Relaxed structures from a DFT study of these cases:
- H2 adsorbed on a full inhibitor layer of acetylacetone (enol) (bound by Hacac → C5H7O2* + ½ H2; 2.5 per nm²) on bare Ru(0001)
- the reaction C5H7O2* + H2 → Hacac + H* at a full inhibitor layer of acetylacetone (enol) (bound by Hacac → C5H7O2* + ½ H2; 2.5 per nm²) on bare Ru(0001)

They can include metastable forms and reference structures, such as a clean host or a free molecule. Learned potentials proposed many of the starting structures, and made any amorphous part.

A slab (C20H30O8Ru100), relaxed in r2SCAN+rVV10 with the first 50 atoms held:
158
Lattice="13.485 0 0 -6.7425 11.6784 0 0 0 27.5" pbc="T T F"
Ru 0 1.557 6
Ru 2.697 1.557 6
Ru 5.394 1.557 6
Ru 8.091 1.557 6
Ru 10.788 1.557 6
Ru -1.349 3.893 6
Ru 1.348 3.893 6
Ru 4.045 3.893 6
Ru 6.742 3.893 6
Ru 9.439 3.893 6
Ru -2.697 6.229 6
Ru 0 6.229 6
Ru 2.697 6.229 6
Ru 5.394 6.229 6
Ru 8.091 6.229 6
Ru -4.046 8.564 6
Ru -1.349 8.564 6
Ru 1.348 8.564 6
Ru 4.045 8.564 6
Ru 6.742 8.564 6
Ru -5.394 10.9 6
Ru -2.697 10.9 6
Ru 0 10.9 6
Ru 2.697 10.9 6
Ru 5.394 10.9 6
Ru 1.348 0.779 8.126
Ru 4.045 0.779 8.126
Ru 6.742 0.779 8.126
Ru 9.439 0.779 8.126
Ru 12.136 0.779 8.126
Ru 0 3.114 8.126
Ru 2.697 3.114 8.126
Ru 5.394 3.114 8.126
Ru 8.091 3.114 8.126
Ru 10.788 3.114 8.126
Ru -1.349 5.45 8.126
Ru 1.348 5.45 8.126
Ru 4.045 5.45 8.126
Ru 6.742 5.45 8.126
Ru 9.439 5.45 8.126
Ru -2.697 7.786 8.126
Ru 0 7.786 8.126
Ru 2.697 7.786 8.126
Ru 5.394 7.786 8.126
Ru 8.091 7.786 8.126
Ru -4.046 10.121 8.126
Ru -1.349 10.121 8.126
Ru 1.348 10.121 8.126
Ru 4.045 10.121 8.126
Ru 6.742 10.121 8.126
Ru 2.681 1.556 10.237
Ru 5.396 1.561 10.236
Ru 1.355 3.893 10.246
Ru 4.03 3.898 10.25
Ru 2.704 6.217 10.248
Ru 5.398 6.226 10.244
Ru -1.35 8.566 10.249
Ru 1.354 8.576 10.247
Ru -2.702 10.89 10.244
Ru 0.016 10.91 10.241
Ru 2.704 10.913 10.237
Ru 5.395 10.91 10.23
Ru 10.781 1.538 10.259
Ru -0.007 1.555 10.254
Ru 8.105 1.553 10.264
Ru -1.346 3.892 10.253
Ru 6.747 3.898 10.254
Ru 9.439 3.899 10.254
Ru -2.709 6.229 10.251
Ru 0.009 6.215 10.258
Ru 8.093 6.24 10.258
Ru 4.042 8.548 10.266
Ru -4.052 8.553 10.257
Ru 6.738 8.565 10.268
Ru -5.401 10.899 10.26
Ru 5.407 3.126 12.247
Ru 1.303 0.779 12.323
Ru 4.034 0.791 12.27
Ru 6.694 0.791 12.282
Ru 12.143 0.781 12.283
Ru 2.726 3.044 12.333
Ru -0.014 3.1 12.272
Ru 8.085 3.125 12.313
Ru 10.839 3.101 12.28
Ru -1.331 5.431 12.271
Ru 6.752 5.431 12.277
Ru 9.48 5.427 12.349
Ru -2.651 7.779 12.294
Ru -0.007 7.779 12.251
Ru 2.665 7.791 12.292
Ru 5.387 7.751 12.313
Ru -4.031 10.118 12.29
Ru -1.345 10.134 12.259
Ru 1.286 10.113 12.313
Ru 6.715 10.139 12.281
Ru 1.305 5.453 12.363
Ru 8.066 7.83 12.434
Ru 4.054 10.107 12.354
Ru 9.47 0.828 12.502
Ru 4.094 5.387 12.453
H 3.722 9.794 13.984
H 4.525 10.278 13.974
H 3.985 0.852 14.136
C 3.556 1.932 14.176
O 6.686 0.716 14.389
O 1.418 0.954 14.447
C 4.819 5.881 14.442
O 2.552 7.594 14.401
O -2.733 7.728 14.41
C 0.707 10.132 14.432
C 0.962 11.539 14.449
C 9.309 1.803 14.473
O 8.211 2.707 14.496
C 3.476 5.41 14.532
C 9.814 5.542 14.512
C 0.994 5.775 14.541
C 2.319 6.282 14.453
C -3.822 6.96 14.463
O 5.041 7.286 14.512
C 8.233 9.016 14.464
H -3.337 9.114 14.539
O -4.093 9.803 14.46
C 9.034 0.41 14.601
H 7.411 2.087 14.564
H 10.989 3.194 14.607
H 6.883 5.164 14.584
C 8.375 7.608 14.581
H 4.094 7.654 14.58
H 6.776 10.625 14.569
H 4.304 2.506 14.728
H -0.331 9.875 14.67
H -2.673 5.241 14.825
H 0.229 6.501 14.81
C 2.302 1.805 14.88
H 3.305 4.421 14.929
H 1.43 9.472 14.901
H 0.87 4.79 14.981
H 9.019 4.971 14.983
H 7.56 7.062 15.033
C 5.92 5.119 15.118
C 7.093 9.727 15.12
H 3.04 11.464 15.068
C 10.508 2.374 15.161
H 5.664 4.062 15.193
H 6.249 9.056 15.249
H 11.261 1.603 15.3
H 0.263 1.129 15.509
C 2.025 2.519 16.087
H 10.214 2.777 16.138
H 6.086 5.519 16.127
H 7.435 10.089 16.098
O -0.1 1.536 16.356
H 2.779 3.173 16.5
C 0.848 2.37 16.766
H -0.382 3.724 17.83
C 0.504 3.108 18.007
H 1.322 3.748 18.329
H 0.252 2.406 18.804

A slab (C20H30O8Ru100), relaxed in r2SCAN+rVV10 with the first 50 atoms held:
158
Lattice="13.485 0 0 -6.7425 11.6784 0 0 0 27.5" pbc="T T F"
Ru 0 1.557 6
Ru 2.697 1.557 6
Ru 5.394 1.557 6
Ru 8.091 1.557 6
Ru 10.788 1.557 6
Ru -1.349 3.893 6
Ru 1.348 3.893 6
Ru 4.045 3.893 6
Ru 6.742 3.893 6
Ru 9.439 3.893 6
Ru -2.697 6.229 6
Ru 0 6.229 6
Ru 2.697 6.229 6
Ru 5.394 6.229 6
Ru 8.091 6.229 6
Ru -4.046 8.564 6
Ru -1.349 8.564 6
Ru 1.348 8.564 6
Ru 4.045 8.564 6
Ru 6.742 8.564 6
Ru -5.394 10.9 6
Ru -2.697 10.9 6
Ru 0 10.9 6
Ru 2.697 10.9 6
Ru 5.394 10.9 6
Ru 1.348 0.779 8.126
Ru 4.045 0.779 8.126
Ru 6.742 0.779 8.126
Ru 9.439 0.779 8.126
Ru 12.136 0.779 8.126
Ru 0 3.114 8.126
Ru 2.697 3.114 8.126
Ru 5.394 3.114 8.126
Ru 8.091 3.114 8.126
Ru 10.788 3.114 8.126
Ru -1.349 5.45 8.126
Ru 1.348 5.45 8.126
Ru 4.045 5.45 8.126
Ru 6.742 5.45 8.126
Ru 9.439 5.45 8.126
Ru -2.697 7.786 8.126
Ru 0 7.786 8.126
Ru 2.697 7.786 8.126
Ru 5.394 7.786 8.126
Ru 8.091 7.786 8.126
Ru -4.046 10.121 8.126
Ru -1.349 10.121 8.126
Ru 1.348 10.121 8.126
Ru 4.045 10.121 8.126
Ru 6.742 10.121 8.126
Ru 0 1.556 10.245
Ru 2.687 1.558 10.242
Ru 5.407 1.551 10.247
Ru 1.357 3.895 10.243
Ru -2.708 6.226 10.25
Ru 2.712 6.217 10.246
Ru 5.398 6.226 10.238
Ru -1.345 8.554 10.236
Ru 1.345 8.576 10.25
Ru -2.71 10.899 10.237
Ru 0.016 10.912 10.243
Ru 2.704 10.908 10.239
Ru 5.385 10.901 10.249
Ru 8.097 1.552 10.262
Ru 10.791 1.555 10.254
Ru -1.34 3.895 10.251
Ru 4.035 3.896 10.251
Ru 6.748 3.898 10.253
Ru 9.443 3.899 10.259
Ru 0.015 6.22 10.262
Ru 8.093 6.239 10.258
Ru -4.047 8.556 10.251
Ru 4.043 8.557 10.267
Ru 6.743 8.565 10.275
Ru -5.409 10.9 10.254
Ru 1.309 0.778 12.32
Ru 4.03 0.802 12.276
Ru 6.732 0.774 12.315
Ru 12.155 0.764 12.273
Ru 2.725 3.045 12.336
Ru 0.001 3.105 12.269
Ru 5.423 3.118 12.251
Ru 8.082 3.123 12.312
Ru 10.849 3.109 12.291
Ru -1.326 5.44 12.271
Ru 6.75 5.43 12.275
Ru 9.474 5.434 12.348
Ru -2.654 7.771 12.289
Ru -0.005 7.782 12.261
Ru 2.673 7.804 12.298
Ru 5.376 7.774 12.321
Ru -4.049 10.125 12.276
Ru -1.357 10.13 12.295
Ru 1.342 10.103 12.334
Ru 4.072 10.129 12.279
Ru 6.683 10.137 12.302
Ru 9.507 0.807 12.432
Ru 4.098 5.383 12.449
Ru 1.312 5.455 12.357
Ru 8.065 7.819 12.415
H -1.597 10.621 13.945
H -1.408 9.763 13.985
H 3.968 0.902 14.147
C 3.516 1.967 14.188
O 6.918 0.629 14.445
O 1.413 0.92 14.448
C 9.45 1.906 14.418
H 11.121 3.359 14.402
C 4.833 5.867 14.436
C 2.337 6.259 14.447
O 2.57 7.571 14.394
O -2.796 7.75 14.41
C 8.176 9.043 14.438
O -4.145 9.817 14.443
O 8.289 2.708 14.491
C 3.493 5.391 14.531
C 9.759 5.57 14.514
C 1.01 5.757 14.535
C -3.888 6.985 14.46
O 5.052 7.272 14.515
H -3.399 9.11 14.53
C 1.221 10.116 14.525
H 6.632 10.607 14.451
C 1.265 11.537 14.473
C 9.297 0.503 14.564
H 7.54 2.011 14.58
H 6.9 5.156 14.564
H 4.104 7.64 14.581
C 8.312 7.635 14.57
H 4.248 2.554 14.744
H -2.729 5.292 14.846
H 0.25 6.489 14.807
C 2.263 1.8 14.888
H 3.326 4.402 14.928
H 0.325 9.652 14.915
H 2.131 9.652 14.886
C 10.65 2.565 15.016
H 0.879 4.774 14.977
H 8.966 4.992 14.98
H 7.49 7.094 15.014
H 3.375 11.609 14.981
C 5.94 5.103 15.102
C 7.018 9.76 15.054
H 11.422 1.828 15.218
H 5.69 4.044 15.169
H 6.2 9.072 15.246
H 0.279 1.005 15.523
H 10.357 3.058 15.95
H 7.359 10.217 15.99
C 1.951 2.501 16.093
H 6.11 5.495 16.113
O -0.103 1.38 16.379
H 2.666 3.2 16.502
C 0.791 2.275 16.783
H -0.519 3.529 17.874
C 0.415 2.983 18.032
H 1.188 3.682 18.342
H 0.232 2.261 18.831

A slab (C15H22O6Ru100), relaxed in r2SCAN+rVV10 with the first 50 atoms held:
143
Lattice="13.485 0 0 -6.7425 11.6784 0 0 0 27.5" pbc="T T F"
Ru 0 1.557 6
Ru 2.697 1.557 6
Ru 5.394 1.557 6
Ru 8.091 1.557 6
Ru 10.788 1.557 6
Ru -1.349 3.893 6
Ru 1.348 3.893 6
Ru 4.045 3.893 6
Ru 6.742 3.893 6
Ru 9.439 3.893 6
Ru -2.697 6.229 6
Ru 0 6.229 6
Ru 2.697 6.229 6
Ru 5.394 6.229 6
Ru 8.091 6.229 6
Ru -4.046 8.564 6
Ru -1.349 8.564 6
Ru 1.348 8.564 6
Ru 4.045 8.564 6
Ru 6.742 8.564 6
Ru -5.394 10.9 6
Ru -2.697 10.9 6
Ru 0 10.9 6
Ru 2.697 10.9 6
Ru 5.394 10.9 6
Ru 1.348 0.779 8.126
Ru 4.045 0.779 8.126
Ru 6.742 0.779 8.126
Ru 9.439 0.779 8.126
Ru 12.136 0.779 8.126
Ru 0 3.114 8.126
Ru 2.697 3.114 8.126
Ru 5.394 3.114 8.126
Ru 8.091 3.114 8.126
Ru 10.788 3.114 8.126
Ru -1.349 5.45 8.126
Ru 1.348 5.45 8.126
Ru 4.045 5.45 8.126
Ru 6.742 5.45 8.126
Ru 9.439 5.45 8.126
Ru -2.697 7.786 8.126
Ru 0 7.786 8.126
Ru 2.697 7.786 8.126
Ru 5.394 7.786 8.126
Ru 8.091 7.786 8.126
Ru -4.046 10.121 8.126
Ru -1.349 10.121 8.126
Ru 1.348 10.121 8.126
Ru 4.045 10.121 8.126
Ru 6.742 10.121 8.126
Ru 2.69 1.558 10.245
Ru 5.404 1.556 10.25
Ru -1.348 3.893 10.247
Ru 1.359 3.896 10.246
Ru 9.442 3.898 10.249
Ru 2.704 6.215 10.25
Ru 5.396 6.222 10.245
Ru 1.346 8.57 10.237
Ru -2.687 10.895 10.249
Ru 2.698 10.904 10.232
Ru 5.399 10.903 10.236
Ru -0.003 1.559 10.253
Ru 8.097 1.557 10.263
Ru 10.79 1.554 10.255
Ru 4.034 3.892 10.253
Ru 6.744 3.89 10.25
Ru -2.705 6.226 10.252
Ru 0.012 6.22 10.252
Ru 8.096 6.235 10.26
Ru -4.046 8.557 10.255
Ru -1.348 8.572 10.258
Ru 4.045 8.556 10.252
Ru 6.739 8.561 10.279
Ru -5.394 10.901 10.26
Ru 0 10.903 10.256
Ru 1.315 0.781 12.305
Ru 4.064 0.793 12.313
Ru 6.768 0.779 12.304
Ru 9.428 0.787 12.299
Ru 12.112 0.809 12.285
Ru 2.734 3.041 12.346
Ru -0.03 3.107 12.278
Ru 5.456 3.103 12.272
Ru 8.096 3.09 12.295
Ru 10.808 3.084 12.291
Ru -1.332 5.425 12.274
Ru 6.753 5.409 12.282
Ru -2.653 7.776 12.301
Ru -0.008 7.815 12.268
Ru 2.662 7.819 12.284
Ru 5.368 7.759 12.313
Ru -4.008 10.118 12.29
Ru -1.298 10.143 12.287
Ru 1.324 10.148 12.288
Ru 6.71 10.134 12.308
Ru 4.027 10.152 12.298
Ru 9.464 5.408 12.36
Ru 1.299 5.468 12.364
Ru 8.073 7.801 12.394
Ru 4.094 5.388 12.451
H 3.88 10.241 13.927
H 3.908 0.875 14.192
C 3.462 1.945 14.217
H 6.592 10.563 14.252
O 1.324 0.94 14.408
C 2.27 6.362 14.434
O -2.782 7.687 14.413
O 2.515 7.669 14.371
C 8.215 9.027 14.424
C 3.416 5.474 14.525
C 9.72 5.511 14.538
C 0.941 5.862 14.52
C 4.764 5.929 14.454
C -3.882 6.936 14.468
O 5.006 7.33 14.492
H -3.359 9.093 14.548
O -4.105 9.793 14.456
H 6.812 5.207 14.64
C 8.324 7.617 14.556
H 4.076 7.736 14.559
H 4.174 2.544 14.784
H 0.179 6.597 14.774
C 2.169 1.826 14.852
H 3.232 4.493 14.936
H -2.787 5.158 14.858
C 7.023 9.767 14.925
H 0.808 4.885 14.976
H 8.897 4.976 15.001
H 7.485 7.095 14.99
H 5.586 4.113 15.241
C 5.844 5.169 15.163
H 6.219 9.087 15.184
H -0.032 1.31 15.279
H 7.322 10.369 15.789
O -0.434 1.813 16.04
C 1.795 2.607 15.988
H 5.992 5.582 16.169
C 0.533 2.579 16.522
H 2.531 3.247 16.453
H -0.733 4.041 17.377
C 0.11 3.412 17.675
H 0.92 4.042 18.032
H -0.243 2.773 18.487

A slab (C15H22O6Ru100), relaxed in r2SCAN+rVV10 with the first 50 atoms held:
143
Lattice="13.485 0 0 -6.7425 11.6784 0 0 0 27.5" pbc="T T F"
Ru 0 1.557 6
Ru 2.697 1.557 6
Ru 5.394 1.557 6
Ru 8.091 1.557 6
Ru 10.788 1.557 6
Ru -1.348 3.893 6
Ru 1.348 3.893 6
Ru 4.045 3.893 6
Ru 6.742 3.893 6
Ru 9.44 3.893 6
Ru -2.697 6.228 6
Ru 0 6.228 6
Ru 2.697 6.228 6
Ru 5.394 6.228 6
Ru 8.091 6.228 6
Ru -4.045 8.564 6
Ru -1.348 8.564 6
Ru 1.348 8.564 6
Ru 4.045 8.564 6
Ru 6.742 8.564 6
Ru -5.394 10.9 6
Ru -2.697 10.9 6
Ru 0 10.9 6
Ru 2.697 10.9 6
Ru 5.394 10.9 6
Ru 1.348 0.779 8.126
Ru 4.045 0.779 8.126
Ru 6.742 0.779 8.126
Ru 9.44 0.779 8.126
Ru 12.136 0.779 8.126
Ru 0 3.114 8.126
Ru 2.697 3.114 8.126
Ru 5.394 3.114 8.126
Ru 8.091 3.114 8.126
Ru 10.788 3.114 8.126
Ru -1.348 5.45 8.126
Ru 1.348 5.45 8.126
Ru 4.045 5.45 8.126
Ru 6.742 5.45 8.126
Ru 9.44 5.45 8.126
Ru -2.697 7.786 8.126
Ru 0 7.786 8.126
Ru 2.697 7.786 8.126
Ru 5.394 7.786 8.126
Ru 8.091 7.786 8.126
Ru -4.045 10.121 8.126
Ru -1.348 10.121 8.126
Ru 1.348 10.121 8.126
Ru 4.045 10.121 8.126
Ru 6.742 10.121 8.126
Ru 0 1.56 10.241
Ru 2.69 1.559 10.245
Ru 8.09 1.556 10.248
Ru -1.347 3.89 10.245
Ru 1.358 3.896 10.248
Ru 9.44 3.897 10.246
Ru -2.705 6.228 10.249
Ru 2.707 6.22 10.248
Ru 5.396 6.224 10.242
Ru 1.344 8.569 10.239
Ru -2.688 10.896 10.247
Ru 0.003 10.905 10.25
Ru 2.703 10.899 10.244
Ru 5.404 1.555 10.251
Ru 10.789 1.555 10.263
Ru 4.033 3.892 10.253
Ru 6.745 3.89 10.25
Ru 0.014 6.221 10.251
Ru 8.094 6.236 10.26
Ru -4.047 8.556 10.256
Ru -1.348 8.573 10.257
Ru 4.046 8.554 10.258
Ru 6.742 8.56 10.279
Ru -5.399 10.901 10.256
Ru 5.391 10.899 10.254
Ru 1.314 0.779 12.302
Ru 4.062 0.793 12.313
Ru 6.769 0.775 12.304
Ru 9.422 0.785 12.322
Ru 12.117 0.804 12.309
Ru 2.732 3.041 12.345
Ru -0.035 3.111 12.277
Ru 5.455 3.101 12.27
Ru 8.092 3.09 12.291
Ru 10.81 3.099 12.29
Ru -1.33 5.424 12.27
Ru 6.756 5.41 12.281
Ru -2.651 7.775 12.299
Ru -0.008 7.814 12.267
Ru 2.661 7.83 12.291
Ru 5.373 7.767 12.32
Ru -4.007 10.118 12.289
Ru -1.298 10.145 12.282
Ru 1.324 10.142 12.288
Ru 4.035 10.141 12.3
Ru 6.707 10.128 12.304
Ru 4.095 5.39 12.448
Ru 9.466 5.406 12.357
Ru 1.302 5.473 12.362
Ru 8.073 7.81 12.407
H 10.785 0.012 13.4
H 3.898 0.867 14.194
C 3.458 1.939 14.218
H 6.654 10.565 14.313
O 1.317 0.94 14.405
C 4.775 5.912 14.45
C 2.285 6.368 14.44
O -2.765 7.669 14.409
O 2.54 7.675 14.386
C 8.229 9.004 14.431
C 3.423 5.47 14.523
C 9.739 5.492 14.534
C 0.952 5.88 14.518
C -3.863 6.916 14.469
O 5.021 7.314 14.499
H -3.345 9.083 14.544
O -4.093 9.778 14.454
H 6.821 5.188 14.643
C 8.343 7.595 14.565
H 4.085 7.711 14.571
C 2.161 1.826 14.847
H 4.17 2.536 14.787
H -2.766 5.137 14.847
H 0.195 6.622 14.772
H 3.229 4.488 14.929
H 0.808 4.903 14.969
H 8.918 4.956 15
H 7.507 7.07 15.003
C 7.049 9.745 14.965
H 5.591 4.089 15.228
C 5.851 5.145 15.16
H 6.235 9.066 15.197
H -0.055 1.33 15.259
H 7.36 10.298 15.858
O -0.454 1.841 16.014
C 1.784 2.613 15.978
H 5.992 5.55 16.17
H 2.521 3.249 16.447
C 0.518 2.599 16.501
H -0.717 4.107 17.322
C 0.092 3.445 17.643
H 0.914 4.045 18.025
H -0.309 2.818 18.443

A slab (C15H22O6Ru100), relaxed in r2SCAN+rVV10 with the first 50 atoms held:
143
Lattice="13.485 0 0 -6.7425 11.6784 0 0 0 27.5" pbc="T T F"
Ru 0 1.557 6
Ru 2.697 1.557 6
Ru 5.394 1.557 6
Ru 8.091 1.557 6
Ru 10.788 1.557 6
Ru -1.349 3.893 6
Ru 1.348 3.893 6
Ru 4.045 3.893 6
Ru 6.742 3.893 6
Ru 9.439 3.893 6
Ru -2.697 6.229 6
Ru 0 6.229 6
Ru 2.697 6.229 6
Ru 5.394 6.229 6
Ru 8.091 6.229 6
Ru -4.046 8.564 6
Ru -1.349 8.564 6
Ru 1.348 8.564 6
Ru 4.045 8.564 6
Ru 6.742 8.564 6
Ru -5.394 10.9 6
Ru -2.697 10.9 6
Ru 0 10.9 6
Ru 2.697 10.9 6
Ru 5.394 10.9 6
Ru 1.348 0.779 8.126
Ru 4.045 0.779 8.126
Ru 6.742 0.779 8.126
Ru 9.439 0.779 8.126
Ru 12.136 0.779 8.126
Ru 0 3.114 8.126
Ru 2.697 3.114 8.126
Ru 5.394 3.114 8.126
Ru 8.091 3.114 8.126
Ru 10.788 3.114 8.126
Ru -1.349 5.45 8.126
Ru 1.348 5.45 8.126
Ru 4.045 5.45 8.126
Ru 6.742 5.45 8.126
Ru 9.439 5.45 8.126
Ru -2.697 7.786 8.126
Ru 0 7.786 8.126
Ru 2.697 7.786 8.126
Ru 5.394 7.786 8.126
Ru 8.091 7.786 8.126
Ru -4.046 10.121 8.126
Ru -1.349 10.121 8.126
Ru 1.348 10.121 8.126
Ru 4.045 10.121 8.126
Ru 6.742 10.121 8.126
Ru 2.687 1.554 10.237
Ru 5.399 1.561 10.242
Ru 1.352 3.894 10.23
Ru 4.044 3.898 10.241
Ru -2.707 6.23 10.244
Ru 2.701 6.226 10.241
Ru 8.086 6.241 10.247
Ru 1.358 8.566 10.244
Ru -2.704 10.888 10.245
Ru 0.012 10.902 10.239
Ru 2.708 10.9 10.226
Ru 0.008 1.547 10.254
Ru 10.787 1.549 10.252
Ru 8.097 1.555 10.262
Ru -1.346 3.896 10.254
Ru 6.751 3.902 10.275
Ru 9.435 3.898 10.261
Ru 0.007 6.224 10.267
Ru 5.404 6.233 10.255
Ru -4.053 8.559 10.263
Ru -1.344 8.564 10.251
Ru 4.043 8.564 10.253
Ru 6.745 8.57 10.255
Ru -5.397 10.911 10.27
Ru 5.38 10.904 10.255
Ru 4.058 0.783 12.276
Ru 6.715 0.761 12.286
Ru 12.146 0.768 12.282
Ru -0.019 3.117 12.267
Ru 2.728 3.106 12.322
Ru 8.084 3.117 12.33
Ru 10.837 3.108 12.278
Ru 5.384 3.154 12.293
Ru -1.316 5.44 12.306
Ru 1.364 5.446 12.326
Ru 9.469 5.427 12.342
Ru 4.06 5.483 12.293
Ru 6.701 5.454 12.299
Ru -2.658 7.781 12.303
Ru 0.034 7.759 12.303
Ru 2.729 7.768 12.295
Ru 5.356 7.768 12.295
Ru -4.034 10.123 12.31
Ru -1.353 10.126 12.261
Ru 1.321 10.071 12.334
Ru 4.055 10.095 12.291
Ru 6.681 10.138 12.299
Ru 1.322 0.819 12.357
Ru 9.489 0.808 12.448
Ru 8.037 7.823 12.433
H 0.021 6.221 13.411
C 3.794 2.109 14.077
H 4.033 0.999 14.211
O 6.766 0.573 14.382
O 1.531 1.419 14.436
O -2.815 7.702 14.418
C 1.059 11.415 14.444
C 9.37 1.708 14.452
O 8.268 2.599 14.51
H 11.026 3.14 14.544
C 9.744 5.503 14.511
C -3.893 6.92 14.466
C 8.142 8.958 14.453
O -4.189 9.757 14.476
C 0.853 10.004 14.486
H 6.704 10.596 14.528
C 9.128 0.307 14.553
H 7.471 1.983 14.584
C 2.451 2.365 14.565
H 4.584 2.702 14.558
C 8.295 7.55 14.578
H -3.429 9.069 14.563
H -0.159 9.692 14.748
H -2.753 5.188 14.835
H 8.924 4.936 14.945
H 1.633 9.407 14.949
H 7.478 6.97 14.994
H 3.167 11.355 14.962
C 10.585 2.292 15.093
H 6.107 9.024 15.133
C 6.981 9.671 15.07
H 11.363 1.535 15.175
H 0.296 2.178 15.19
C 2.164 3.552 15.32
H 2.955 4.279 15.445
O -0.086 2.964 15.681
C 0.925 3.823 15.825
H -0.219 5.593 15.936
H 10.338 2.674 16.091
H 7.277 10.008 16.071
C 0.554 5.079 16.517
H 1.411 5.741 16.62
H 0.133 4.863 17.502

A slab (C15H22O6Ru100), relaxed in r2SCAN+rVV10 with the first 50 atoms held:
143
Lattice="13.485 0 0 -6.7425 11.6784 0 0 0 27.5" pbc="T T F"
Ru 0 1.557 6
Ru 2.697 1.557 6
Ru 5.394 1.557 6
Ru 8.091 1.557 6
Ru 10.788 1.557 6
Ru -1.348 3.893 6
Ru 1.348 3.893 6
Ru 4.045 3.893 6
Ru 6.742 3.893 6
Ru 9.44 3.893 6
Ru -2.697 6.228 6
Ru 0 6.228 6
Ru 2.697 6.228 6
Ru 5.394 6.228 6
Ru 8.091 6.228 6
Ru -4.045 8.564 6
Ru -1.348 8.564 6
Ru 1.348 8.564 6
Ru 4.045 8.564 6
Ru 6.742 8.564 6
Ru -5.394 10.9 6
Ru -2.697 10.9 6
Ru 0 10.9 6
Ru 2.697 10.9 6
Ru 5.394 10.9 6
Ru 1.348 0.779 8.126
Ru 4.045 0.779 8.126
Ru 6.742 0.779 8.126
Ru 9.44 0.779 8.126
Ru 12.136 0.779 8.126
Ru 0 3.114 8.126
Ru 2.697 3.114 8.126
Ru 5.394 3.114 8.126
Ru 8.091 3.114 8.126
Ru 10.788 3.114 8.126
Ru -1.348 5.45 8.126
Ru 1.348 5.45 8.126
Ru 4.045 5.45 8.126
Ru 6.742 5.45 8.126
Ru 9.44 5.45 8.126
Ru -2.697 7.786 8.126
Ru 0 7.786 8.126
Ru 2.697 7.786 8.126
Ru 5.394 7.786 8.126
Ru 8.091 7.786 8.126
Ru -4.045 10.121 8.126
Ru -1.348 10.121 8.126
Ru 1.348 10.121 8.126
Ru 4.045 10.121 8.126
Ru 6.742 10.121 8.126
Ru 2.686 1.555 10.239
Ru 5.398 1.56 10.241
Ru 1.35 3.89 10.226
Ru 4.044 3.899 10.242
Ru -2.705 6.23 10.244
Ru 2.699 6.227 10.248
Ru 8.088 6.241 10.247
Ru -1.346 8.565 10.248
Ru 4.046 8.565 10.246
Ru -2.703 10.888 10.245
Ru 0.013 10.9 10.24
Ru 2.707 10.899 10.227
Ru 0.008 1.549 10.254
Ru 10.787 1.549 10.253
Ru 8.097 1.555 10.261
Ru -1.347 3.896 10.257
Ru 6.751 3.9 10.273
Ru 9.435 3.898 10.262
Ru 0.007 6.224 10.269
Ru 5.403 6.234 10.254
Ru -4.051 8.559 10.262
Ru 1.357 8.565 10.256
Ru 6.746 8.568 10.256
Ru -5.397 10.912 10.271
Ru 5.38 10.903 10.254
Ru 4.059 0.783 12.277
Ru 6.713 0.763 12.285
Ru 12.148 0.763 12.282
Ru -0.023 3.131 12.269
Ru 2.727 3.103 12.323
Ru 8.084 3.119 12.328
Ru 10.834 3.104 12.28
Ru 5.383 3.153 12.291
Ru -1.315 5.438 12.284
Ru 1.346 5.433 12.321
Ru 9.469 5.428 12.343
Ru 4.079 5.479 12.295
Ru 6.701 5.455 12.296
Ru -2.648 7.773 12.308
Ru 0.019 7.755 12.296
Ru 2.732 7.767 12.32
Ru 5.357 7.765 12.295
Ru -4.032 10.122 12.309
Ru -1.354 10.128 12.262
Ru 1.319 10.085 12.337
Ru 4.054 10.093 12.29
Ru 6.68 10.137 12.3
Ru 1.319 0.821 12.358
Ru 9.489 0.807 12.446
Ru 8.041 7.82 12.428
H 1.369 6.969 13.393
C 3.798 2.104 14.08
H 4.032 0.994 14.213
O 6.767 0.595 14.386
O 1.533 1.424 14.441
O -2.805 7.694 14.419
C 1.056 11.432 14.448
C 9.372 1.718 14.451
O 8.269 2.608 14.507
H 11.037 3.142 14.528
C 9.744 5.499 14.512
C -3.888 6.917 14.465
C 8.15 8.959 14.454
O -4.181 9.758 14.479
C 0.844 10.025 14.489
H 6.712 10.598 14.525
C 9.128 0.319 14.553
H 7.473 1.986 14.58
C 2.454 2.37 14.558
H 4.59 2.696 14.559
C 8.301 7.551 14.575
H -3.422 9.075 14.566
H -0.168 9.714 14.748
H -2.755 5.182 14.841
H 8.922 4.935 14.944
H 1.624 9.42 14.941
H 7.483 6.972 14.988
H 3.165 11.365 14.965
C 10.589 2.303 15.086
H 6.115 9.025 15.129
C 6.988 9.672 15.068
H 11.362 1.543 15.178
H 0.293 2.208 15.168
C 2.167 3.575 15.286
H 2.961 4.301 15.401
O -0.09 3.011 15.63
H -0.172 5.673 15.727
C 0.922 3.87 15.762
H 10.344 2.7 16.078
H 7.281 10.011 16.069
C 0.543 5.16 16.382
H 1.409 5.803 16.518
H 0.047 4.993 17.341
